Relaxed structures from a DFT study of interstitial O in Al2O3 (R-3c)

They can include metastable forms, forms that only their symmetry keeps from distorting, and reference structures, such as a clean host or a free molecule. Many lattices were held, and may come from another functional. Learned potentials proposed many of the starting structures, and made any amorphous part.

A supercell with the defect (32 Al and 49 O atoms), relaxed in r2SCAN:
81
Lattice="4.7596 8.2438 0 9.5191 0 0 4.7596 -2.7479 -8.6642" pbc="T T T"
Al 14.236 0.108 -8.451
Al 9.514 -0.01 -8.419
Al 11.893 4.105 -8.429
Al 16.657 4.122 -8.422
O 5.565 -1.923 -8.066
O 10.435 -1.376 -7.582
O 7.859 -0.126 -7.58
O 12.604 -0.105 -7.603
O 10.24 1.453 -7.574
O 15.01 1.574 -7.598
O 8.056 2.74 -7.583
O 12.816 2.751 -7.581
O 10.251 3.919 -7.565
O 15 4.04 -7.59
O 12.618 5.618 -7.583
O 17.362 5.598 -7.561
O 5.565 -0.828 -7.097
Al 7.133 1.386 -6.735
Al 11.898 1.369 -6.741
Al 9.476 5.383 -6.712
Al 14.273 5.502 -6.745
Al 11.894 -1.383 -6.252
Al 9.528 2.702 -6.257
Al 14.279 2.761 -6.263
Al 7.176 -1.329 -6.189
O 3.984 -1.53 -5.357
O 8.804 -1.485 -5.406
O 11.177 0.109 -5.415
O 8.607 1.367 -5.408
O 13.37 1.365 -5.428
O 6.41 2.649 -5.418
O 11.18 2.624 -5.409
O 8.794 4.198 -5.409
O 13.541 4.237 -5.418
O 10.967 5.501 -5.442
O 15.727 5.488 -5.413
O 6.457 0.16 -5.321
Al 4.758 -0.009 -4.569
Al 9.533 0 -4.562
Al 7.132 4.119 -4.573
Al 11.894 4.121 -4.576
Al 7.142 1.381 -4.069
Al 11.91 1.37 -4.098
Al 9.509 5.498 -4.08
Al 14.279 5.49 -4.094
O 3.316 -0.002 -3.261
O 10.257 1.263 -3.251
O 7.862 2.872 -3.256
O 5.674 4.12 -3.25
O 10.44 4.12 -3.25
O 12.623 5.383 -3.255
O 15.006 6.973 -3.265
O 8.076 -0.003 -3.239
O 5.487 1.268 -3.234
O 12.623 2.858 -3.244
O 7.863 5.369 -3.243
O 10.256 6.977 -3.247
Al 4.76 2.75 -2.406
Al 9.509 2.741 -2.42
Al 7.142 6.858 -2.43
Al 11.909 6.869 -2.401
Al 4.773 -0.005 -1.937
Al 9.518 0.004 -1.931
Al 7.132 4.12 -1.926
Al 11.894 4.118 -1.923
O 1.697 -0.166 -1.177
O 6.417 -0.115 -1.085
O 4.044 1.479 -1.094
O 8.742 1.524 -1.143
O 10.967 2.739 -1.057
O 6.207 2.751 -1.085
O 4.022 4.001 -1.081
O 8.795 4.04 -1.091
O 6.409 5.589 -1.082
O 11.179 5.614 -1.09
O 8.606 6.872 -1.091
O 13.369 6.874 -1.071
Al 2.416 1.324 -0.31
Al 7.134 1.378 -0.247
Al 4.76 5.478 -0.236
Al 9.528 5.537 -0.242

A supercell with the defect (32 Al and 49 O atoms), relaxed in HSE06:
81
Lattice="4.7596 8.2438 0 9.5191 0 0 4.7596 -2.7479 -8.6642" pbc="T T T"
Al 14.23 0.121 -8.453
Al 9.514 -0.011 -8.418
Al 11.892 4.106 -8.428
Al 16.657 4.121 -8.421
O 5.57 -1.928 -8.04
O 10.437 -1.376 -7.582
O 7.862 -0.125 -7.579
O 12.602 -0.103 -7.603
O 10.24 1.451 -7.574
O 15.009 1.579 -7.597
O 8.056 2.739 -7.583
O 12.815 2.752 -7.582
O 10.25 3.913 -7.565
O 15 4.041 -7.59
O 12.62 5.618 -7.585
O 17.36 5.596 -7.56
O 5.568 -0.828 -7.124
Al 7.133 1.385 -6.736
Al 11.897 1.37 -6.742
Al 9.471 5.37 -6.71
Al 14.273 5.503 -6.746
Al 11.894 -1.383 -6.251
Al 9.529 2.696 -6.256
Al 14.279 2.762 -6.262
Al 7.174 -1.326 -6.188
O 3.988 -1.531 -5.364
O 8.803 -1.485 -5.406
O 11.177 0.109 -5.414
O 8.607 1.366 -5.407
O 13.369 1.366 -5.428
O 6.411 2.649 -5.417
O 11.18 2.623 -5.409
O 8.794 4.194 -5.407
O 13.541 4.237 -5.418
O 10.966 5.501 -5.443
O 15.727 5.489 -5.413
O 6.457 0.161 -5.322
Al 4.759 -0.009 -4.573
Al 9.533 -0.001 -4.561
Al 7.131 4.119 -4.574
Al 11.894 4.122 -4.578
Al 7.142 1.38 -4.068
Al 11.91 1.37 -4.097
Al 9.51 5.499 -4.078
Al 14.279 5.49 -4.092
O 3.317 -0.003 -3.264
O 7.862 2.871 -3.254
O 12.623 5.382 -3.255
O 15.005 6.973 -3.265
O 8.077 -0.002 -3.236
O 5.487 1.268 -3.234
O 10.258 1.262 -3.25
O 12.622 2.858 -3.244
O 5.675 4.12 -3.25
O 10.44 4.119 -3.25
O 7.863 5.369 -3.245
O 10.257 6.978 -3.248
Al 4.76 2.749 -2.407
Al 9.51 2.74 -2.421
Al 7.142 6.859 -2.432
Al 11.91 6.87 -2.402
Al 4.773 -0.004 -1.938
Al 9.519 0.004 -1.926
Al 7.131 4.12 -1.925
Al 11.894 4.117 -1.921
O 1.698 -0.167 -1.177
O 6.418 -0.115 -1.085
O 4.043 1.479 -1.094
O 8.747 1.525 -1.136
O 10.966 2.737 -1.055
O 6.208 2.75 -1.086
O 4.022 4 -1.082
O 8.795 4.044 -1.093
O 6.409 5.589 -1.082
O 11.179 5.615 -1.09
O 8.607 6.873 -1.092
O 13.369 6.873 -1.07
Al 2.414 1.322 -0.31
Al 7.134 1.378 -0.248
Al 4.76 5.477 -0.237
Al 9.528 5.543 -0.243

A supercell with the defect (32 Al and 49 O atoms), relaxed in PBEsol:
81
Lattice="4.7596 8.2438 0 9.5191 0 0 4.7596 -2.7479 -8.6642" pbc="T T T"
Al 14.239 0.097 -8.452
Al 9.515 -0.009 -8.418
Al 11.891 4.109 -8.426
Al 16.658 4.121 -8.419
O 5.561 -1.909 -8.086
O 10.436 -1.376 -7.582
O 7.856 -0.128 -7.583
O 12.605 -0.108 -7.602
O 10.24 1.456 -7.574
O 15.009 1.569 -7.6
O 8.058 2.74 -7.582
O 12.817 2.752 -7.582
O 10.251 3.924 -7.562
O 15 4.036 -7.589
O 12.615 5.622 -7.58
O 17.363 5.601 -7.561
O 5.561 -0.842 -7.077
Al 7.132 1.382 -6.738
Al 11.898 1.37 -6.744
Al 9.479 5.394 -6.712
Al 14.274 5.5 -6.746
Al 11.893 -1.382 -6.25
Al 9.527 2.705 -6.254
Al 14.279 2.76 -6.262
Al 7.179 -1.335 -6.187
O 8.809 -1.487 -5.405
O 11.177 0.111 -5.415
O 8.604 1.366 -5.409
O 13.368 1.365 -5.428
O 6.411 2.645 -5.418
O 11.18 2.622 -5.41
O 8.795 4.199 -5.406
O 13.541 4.238 -5.418
O 10.967 5.499 -5.439
O 15.726 5.488 -5.414
O 3.978 -1.533 -5.35
O 6.457 0.156 -5.323
Al 4.758 -0.011 -4.571
Al 9.533 0.001 -4.564
Al 7.132 4.12 -4.576
Al 11.894 4.12 -4.578
Al 7.143 1.383 -4.067
Al 11.91 1.37 -4.096
Al 9.509 5.496 -4.076
Al 14.28 5.49 -4.09
O 3.316 -0.001 -3.259
O 10.256 1.263 -3.252
O 7.861 2.875 -3.258
O 5.676 4.12 -3.25
O 10.442 4.12 -3.25
O 12.623 5.382 -3.255
O 15.005 6.976 -3.263
O 8.076 -0.003 -3.241
O 5.487 1.266 -3.236
O 12.622 2.859 -3.244
O 7.862 5.366 -3.241
O 10.255 6.978 -3.247
Al 9.509 2.744 -2.424
Al 4.76 2.75 -2.409
Al 7.142 6.857 -2.432
Al 11.91 6.87 -2.403
Al 4.773 -0.005 -1.935
Al 9.517 0.006 -1.928
Al 7.132 4.12 -1.923
Al 11.894 4.119 -1.921
O 1.697 -0.162 -1.175
O 8.737 1.527 -1.15
O 6.417 -0.117 -1.084
O 4.048 1.481 -1.094
O 10.966 2.74 -1.06
O 6.206 2.752 -1.085
O 4.023 4 -1.081
O 8.797 4.039 -1.094
O 6.409 5.593 -1.082
O 11.179 5.615 -1.09
O 8.603 6.874 -1.089
O 13.368 6.875 -1.07
Al 2.419 1.331 -0.312
Al 7.133 1.378 -0.249
Al 4.76 5.48 -0.238
Al 9.527 5.535 -0.245

A supercell with the defect (32 Al and 49 O atoms), relaxed in RPBE:
81
Lattice="4.7596 8.2438 0 9.5191 0 0 4.7596 -2.7479 -8.6642" pbc="T T T"
Al 14.238 0.098 -8.454
Al 9.514 -0.009 -8.418
Al 11.892 4.109 -8.427
Al 16.658 4.121 -8.419
O 5.554 -1.913 -8.089
O 10.432 -1.376 -7.582
O 7.857 -0.125 -7.583
O 12.605 -0.104 -7.604
O 10.242 1.452 -7.574
O 15.013 1.568 -7.602
O 8.054 2.74 -7.582
O 12.813 2.751 -7.582
O 10.254 3.925 -7.561
O 15.002 4.041 -7.589
O 12.616 5.618 -7.581
O 17.363 5.598 -7.56
O 5.554 -0.838 -7.074
Al 7.133 1.383 -6.737
Al 11.898 1.37 -6.744
Al 9.478 5.393 -6.709
Al 14.273 5.5 -6.746
Al 11.892 -1.382 -6.25
Al 9.528 2.704 -6.254
Al 14.279 2.76 -6.262
Al 7.179 -1.335 -6.188
O 8.806 -1.483 -5.406
O 11.175 0.108 -5.415
O 8.608 1.366 -5.409
O 13.374 1.364 -5.428
O 6.408 2.649 -5.418
O 11.179 2.626 -5.409
O 8.794 4.195 -5.406
O 13.539 4.234 -5.419
O 10.97 5.499 -5.439
O 15.729 5.487 -5.414
O 3.974 -1.53 -5.347
O 6.458 0.153 -5.319
Al 4.758 -0.011 -4.571
Al 9.533 0.001 -4.564
Al 7.131 4.12 -4.576
Al 11.894 4.12 -4.578
Al 7.143 1.383 -4.066
Al 11.911 1.37 -4.096
Al 9.509 5.496 -4.075
Al 14.279 5.489 -4.091
O 3.313 -0.001 -3.26
O 10.259 1.267 -3.252
O 7.863 2.872 -3.258
O 10.439 4.12 -3.25
O 12.625 5.386 -3.255
O 15.007 6.971 -3.264
O 8.073 -0.003 -3.24
O 5.489 1.27 -3.235
O 12.625 2.855 -3.244
O 5.671 4.12 -3.25
O 7.864 5.369 -3.241
O 10.258 6.974 -3.246
Al 9.509 2.744 -2.425
Al 4.76 2.75 -2.409
Al 7.143 6.857 -2.433
Al 11.91 6.87 -2.403
Al 4.773 -0.005 -1.936
Al 9.518 0.007 -1.928
Al 7.132 4.12 -1.923
Al 11.894 4.119 -1.921
O 1.698 -0.159 -1.18
O 8.733 1.524 -1.152
O 6.416 -0.113 -1.084
O 4.046 1.478 -1.094
O 10.97 2.74 -1.06
O 6.21 2.752 -1.085
O 4.02 4.004 -1.081
O 8.795 4.043 -1.094
O 6.407 5.589 -1.082
O 11.178 5.612 -1.09
O 8.608 6.874 -1.09
O 13.373 6.876 -1.07
Al 2.419 1.331 -0.312
Al 7.132 1.378 -0.249
Al 4.76 5.479 -0.237
Al 9.528 5.536 -0.245
